Relaxed structures from a DFT study of these cases:
- a 2-atom Ta cluster on monolayer 1T-HfS2
- a single Ta adatom on monolayer 1T-HfS2
- a 3-atom Ta cluster on monolayer 1T-HfS2
- a 4-atom Ta cluster on monolayer 1T-HfS2
- a 5-atom Ta cluster on monolayer 1T-HfS2
- a 6-atom Ta cluster on monolayer 1T-HfS2

They can include metastable forms and reference structures, such as a clean host or a free molecule. Learned potentials proposed many of the starting structures, and made any amorphous part.

A slab (Hf16S32Ta6), relaxed in r2SCAN+rVV10:
54
Lattice="14.534 0 0 7.267 12.5868 0 0 0 21.4" pbc="T T F"
S 16.215 11.421 1.695
S 3.674 2.065 1.925
S 7.249 2.132 1.873
S 12.697 5.259 1.931
S 16.427 5.326 1.917
S 14.427 8.369 1.942
S 12.535 11.398 1.897
S 14.597 2.087 1.958
S 11.014 2.151 1.964
S 18.25 8.432 2.047
S 5.558 5.3 2.083
S 9.082 5.364 2.077
S 20.091 11.489 2.066
S 7.296 8.438 2.23
S 10.802 8.373 2.173
S 8.997 11.497 2.194
Hf 18.03 12.483 2.939
Hf 14.359 12.483 3.12
Hf 9.12 3.152 3.224
Hf 1.852 3.2 3.262
Hf 16.232 9.351 3.303
Hf 5.433 3.119 3.361
Hf 3.66 6.295 3.442
Hf 14.491 6.254 3.359
Hf 10.881 12.556 3.416
Hf 12.924 3.25 3.542
Hf 11.013 6.221 3.541
Hf 12.671 9.325 3.527
Hf 14.528 0.174 3.624
Hf 7.338 6.314 3.62
Hf 5.459 9.428 3.575
Hf 9.126 9.456 3.693
S 8.913 0.857 4.597
S 12.418 1.049 4.674
S 5.519 1.009 4.766
S 3.695 4.187 4.828
S 16.339 7.385 4.825
S 14.543 10.523 4.754
S 18.013 10.576 4.79
S 14.926 4.333 4.912
S 1.989 1.179 4.96
S 7.304 4.087 4.979
S 10.809 4.174 5.037
S 5.416 7.35 4.994
S 10.946 10.548 5.006
S 9.137 7.302 5.068
S 12.771 7.363 5.086
S 7.192 10.588 5.186
Ta 12.919 5.034 5.835
Ta 14.509 2.122 5.965
Ta 9.201 2.729 6.034
Ta 10.725 0.139 6.098
Ta 11.885 2.485 6.493
Ta 20.587 12.487 6.545

A slab (Hf16S32Ta6), relaxed in r2SCAN+rVV10:
54
Lattice="14.534 0 0 7.267 12.5868 0 0 0 21.4" pbc="T T F"
S 16.287 11.596 1.82
S 20.047 11.598 1.818
S 7.206 2.183 1.928
S 14.592 2.182 1.929
S 10.901 2.265 1.871
S 18.165 8.264 1.883
S 3.633 2.112 2.012
S 7.352 8.321 2.012
S 14.453 8.323 2.018
S 9.139 11.434 1.978
S 12.662 11.433 1.979
S 5.476 5.278 2.083
S 16.325 5.279 2.084
S 9.112 5.279 2.16
S 12.69 5.279 2.162
S 10.902 8.274 2.205
Hf 0.054 0.026 3.24
Hf 7.215 0.028 3.24
Hf 10.895 0.184 3.209
Hf 5.489 9.468 3.2
Hf 16.315 9.473 3.218
Hf 9.077 3.091 3.449
Hf 10.901 12.581 3.415
Hf 12.723 3.092 3.452
Hf 1.826 3.154 3.466
Hf 5.439 3.154 3.466
Hf 18.167 6.335 3.466
Hf 9.104 9.4 3.537
Hf 12.702 9.401 3.539
Hf 7.292 6.255 3.552
Hf 14.51 6.259 3.554
Hf 10.901 6.158 3.731
S 18.174 10.58 4.291
S 1.817 1.01 4.835
S 5.449 1.012 4.835
S 8.773 1.055 4.837
S 13.028 1.053 4.838
S 3.633 4.218 4.912
S 7.213 10.5 4.891
S 10.9 10.513 4.938
S 14.584 10.503 4.899
S 7.254 4.158 4.951
S 14.546 4.157 4.952
S 9.045 7.333 5.04
S 12.754 7.333 5.042
S 5.433 7.457 4.961
S 16.368 7.453 4.966
S 10.899 4.003 5.121
Ta 10.899 1.373 5.834
Ta 18.166 8.964 5.993
Ta 16.75 11.505 5.97
Ta 19.581 11.504 5.978
Ta 10.897 0.018 8.095
Ta 18.16 10.213 8.092

A slab (Hf16S32Ta6, net moment 2 μB), relaxed in r2SCAN+rVV10:
54
Lattice="14.534 0 0 7.267 12.5868 0 0 0 21.4" pbc="T T F"
S 12.94 5.128 1.565
S 10.98 1.999 1.71
S 14.64 8.476 1.73
S 10.778 8.726 1.718
S 7.081 1.981 1.803
S 16.445 5.114 1.837
S 5.418 5.194 1.935
S 16.354 11.598 1.931
S 18.247 8.421 1.952
S 12.597 11.637 1.953
S 3.576 1.979 2.085
S 14.499 2.029 2.094
S 9.102 5.388 2.082
S 7.285 8.388 2.113
S 20.04 11.553 2.087
S 9.023 11.489 2.271
Hf 11.328 6.548 2.716
Hf 9.057 2.967 2.904
Hf 14.596 6.257 3.092
Hf 12.742 9.443 3.17
Hf 18.107 6.29 3.332
Hf 16.353 9.45 3.277
Hf 14.438 12.522 3.33
Hf 10.905 0.048 3.366
Hf 5.426 3.108 3.42
Hf 16.3 3.121 3.425
Hf 12.494 3.268 3.368
Hf 7.06 6.289 3.417
Hf 19.963 9.483 3.541
Hf 14.471 0.077 3.628
Hf 9.104 9.3 3.597
Hf 10.827 12.534 3.615
Ta 9.717 5.208 4.6
S 13.023 7.436 4.551
S 7.37 4.101 4.684
S 16.304 7.336 4.7
S 14.537 10.471 4.745
S 9.084 1.222 4.784
S 3.623 4.205 4.827
S 14.508 4.27 4.807
S 18.088 10.553 4.842
S 5.505 1.026 4.899
S 5.304 7.307 4.885
S 1.802 1.092 5.024
S 12.561 1.194 4.987
S 11.005 10.303 5.025
S 7.235 10.455 4.994
S 8.532 7.306 5.503
Ta 10.727 2.936 5.616
Ta 12.377 5.336 5.562
Ta 10.951 7.78 5.637
Ta 9.776 5.616 7.124
S 11.634 3.997 7.662
Ta 11.946 6.468 7.875

A slab (Hf16S32Ta6), relaxed in PBEsol:
54
Lattice="14.3895 0 0 7.1948 12.4617 0 0 0 21.1873" pbc="T T F"
S 16.051 11.307 1.658
S 7.18 2.116 1.835
S 12.41 11.285 1.832
S 3.632 2.048 1.879
S 14.446 2.061 1.923
S 12.567 5.209 1.893
S 16.264 5.261 1.88
S 14.284 8.284 1.886
S 10.919 2.122 1.964
S 5.499 5.25 2.04
S 8.987 5.314 2.021
S 18.075 8.346 2.011
S 19.898 11.366 2.042
S 10.687 8.29 2.104
S 8.907 11.375 2.127
S 7.215 8.35 2.178
Hf 17.843 12.333 2.934
Hf 14.211 12.359 3.094
Hf 9.019 3.134 3.184
Hf 5.367 3.09 3.328
Hf 1.837 3.159 3.258
Hf 14.363 6.197 3.316
Hf 16.068 9.254 3.268
Hf 3.622 6.231 3.412
Hf 10.771 12.439 3.376
Hf 12.799 3.236 3.495
Hf 10.881 6.183 3.492
Hf 12.535 9.271 3.458
Hf 14.406 0.149 3.57
Hf 7.251 6.26 3.588
Hf 5.405 9.325 3.56
Hf 9.023 9.362 3.654
S 8.811 0.852 4.606
S 12.319 1.044 4.648
S 5.464 0.999 4.739
S 14.392 10.42 4.724
S 3.658 4.143 4.818
S 16.172 7.312 4.804
S 17.827 10.467 4.781
S 1.986 1.148 4.942
S 14.777 4.305 4.893
S 7.233 4.038 4.954
S 10.716 4.144 4.997
S 9.052 7.226 5.032
S 5.36 7.264 4.984
S 12.636 7.299 5.034
S 10.845 10.445 4.965
S 7.155 10.471 5.163
Ta 12.794 5.015 5.826
Ta 14.391 2.11 5.926
Ta 9.11 2.726 6.003
Ta 10.631 0.135 6.065
Ta 11.78 2.481 6.448
Ta 20.423 12.325 6.481

A slab (Hf16S32Ta6), relaxed in rev-vdW-DF2:
54
Lattice="14.5171 0 0 7.2586 12.5722 0 0 0 21.3752" pbc="T T F"
S 16.19 11.407 1.674
S 3.667 2.065 1.903
S 7.244 2.129 1.86
S 12.681 5.25 1.924
S 16.407 5.312 1.903
S 14.41 8.355 1.916
S 12.518 11.383 1.863
S 11.015 2.144 1.981
S 14.573 2.085 1.954
S 18.23 8.418 2.029
S 5.55 5.295 2.065
S 9.072 5.357 2.056
S 10.786 8.364 2.138
S 20.073 11.477 2.059
S 7.284 8.424 2.203
S 8.985 11.483 2.163
Hf 17.998 12.445 2.942
Hf 14.33 12.464 3.118
Hf 9.102 3.152 3.213
Hf 1.856 3.19 3.275
Hf 14.484 6.25 3.35
Hf 16.209 9.333 3.297
Hf 5.418 3.117 3.356
Hf 3.656 6.285 3.438
Hf 10.865 12.547 3.41
Hf 12.91 3.26 3.545
Hf 10.988 6.233 3.529
Hf 12.651 9.338 3.505
Hf 14.53 0.165 3.614
Hf 7.321 6.312 3.619
Hf 5.453 9.409 3.572
Hf 9.112 9.444 3.683
S 8.899 0.851 4.621
S 12.409 1.042 4.681
S 5.515 1.007 4.774
S 3.695 4.182 4.848
S 16.32 7.378 4.837
S 14.521 10.51 4.76
S 17.991 10.56 4.798
S 14.922 4.342 4.935
S 2.005 1.169 4.978
S 7.294 4.08 4.988
S 5.409 7.337 5.009
S 10.936 10.536 5.006
S 10.796 4.191 5.051
S 9.128 7.296 5.071
S 12.753 7.357 5.085
S 7.195 10.571 5.189
Ta 12.912 5.039 5.871
Ta 14.512 2.122 5.988
Ta 9.189 2.73 6.049
Ta 10.72 0.133 6.128
Ta 11.878 2.493 6.502
Ta 20.585 12.456 6.561

A slab (Hf16S32Ta6), relaxed in PBEsol:
54
Lattice="14.3895 0 0 7.1948 12.4617 0 0 0 21.1873" pbc="T T F"
S 10.792 2.264 1.82
S 16.137 11.469 1.793
S 19.836 11.47 1.792
S 7.128 2.156 1.884
S 14.455 2.156 1.884
S 17.986 8.178 1.856
S 9.052 11.308 1.928
S 12.533 11.308 1.929
S 3.597 2.089 1.967
S 5.407 5.23 2.046
S 16.176 5.23 2.047
S 7.276 8.234 1.961
S 14.309 8.235 1.964
S 9.015 5.24 2.096
S 12.569 5.24 2.098
S 10.793 8.188 2.141
Hf 10.79 0.206 3.141
Hf 0.069 0.012 3.205
Hf 7.127 0.013 3.206
Hf 5.448 9.356 3.196
Hf 16.137 9.357 3.202
Hf 1.821 3.134 3.428
Hf 5.373 3.134 3.427
Hf 8.965 3.09 3.39
Hf 12.619 3.091 3.391
Hf 10.793 12.453 3.378
Hf 7.203 6.197 3.517
Hf 14.382 6.198 3.52
Hf 17.987 6.303 3.477
Hf 9.016 9.294 3.502
Hf 12.572 9.294 3.504
Hf 10.792 6.107 3.679
S 17.989 10.502 4.258
S 1.795 0.995 4.807
S 5.4 0.996 4.808
S 8.662 1.068 4.811
S 12.924 1.068 4.813
S 7.186 4.107 4.923
S 14.398 4.106 4.924
S 3.597 4.168 4.905
S 7.167 10.39 4.885
S 10.792 10.407 4.905
S 14.415 10.392 4.888
S 8.964 7.254 5.008
S 12.619 7.254 5.009
S 5.431 7.36 4.974
S 16.153 7.358 4.976
S 10.792 3.962 5.077
Ta 10.792 1.423 5.743
Ta 17.986 8.78 5.816
Ta 16.543 11.396 5.88
Ta 19.433 11.397 5.881
Ta 17.987 10.057 7.935
Ta 10.792 0.003 7.96

A slab (Hf16S32Ta6), relaxed in rev-vdW-DF2:
54
Lattice="14.5171 0 0 7.2586 12.5722 0 0 0 21.3752" pbc="T T F"
S 10.888 2.279 1.845
S 16.275 11.576 1.813
S 20.017 11.578 1.812
S 7.191 2.179 1.911
S 14.583 2.179 1.911
S 18.145 8.25 1.877
S 3.629 2.11 1.999
S 7.343 8.309 1.988
S 14.435 8.31 1.992
S 9.134 11.414 1.955
S 12.642 11.413 1.956
S 5.459 5.272 2.073
S 9.098 5.281 2.13
S 12.678 5.282 2.131
S 16.316 5.272 2.074
S 10.889 8.263 2.175
Hf 0.066 0.018 3.223
Hf 7.194 0.018 3.225
Hf 10.885 0.207 3.182
Hf 5.497 9.443 3.215
Hf 16.28 9.445 3.225
Hf 9.053 3.106 3.428
Hf 12.721 3.107 3.429
Hf 10.888 12.568 3.413
Hf 1.834 3.158 3.468
Hf 5.423 3.158 3.467
Hf 7.273 6.246 3.546
Hf 14.504 6.249 3.548
Hf 18.146 6.353 3.492
Hf 9.097 9.379 3.533
Hf 12.682 9.38 3.535
Hf 10.888 6.155 3.72
S 18.15 10.585 4.283
S 1.811 1.004 4.844
S 5.447 1.005 4.845
S 8.74 1.069 4.848
S 13.035 1.068 4.848
S 3.629 4.209 4.939
S 7.22 10.486 4.908
S 10.887 10.497 4.943
S 14.553 10.488 4.913
S 7.25 4.148 4.962
S 14.525 4.148 4.962
S 9.04 7.321 5.045
S 12.735 7.321 5.046
S 5.464 7.431 4.998
S 16.311 7.428 5.001
S 10.887 3.997 5.118
Ta 10.888 1.401 5.809
Ta 18.145 8.889 5.905
Ta 16.716 11.493 5.958
Ta 19.577 11.494 5.961
Ta 18.145 10.146 8.037
Ta 10.888 0.008 8.06
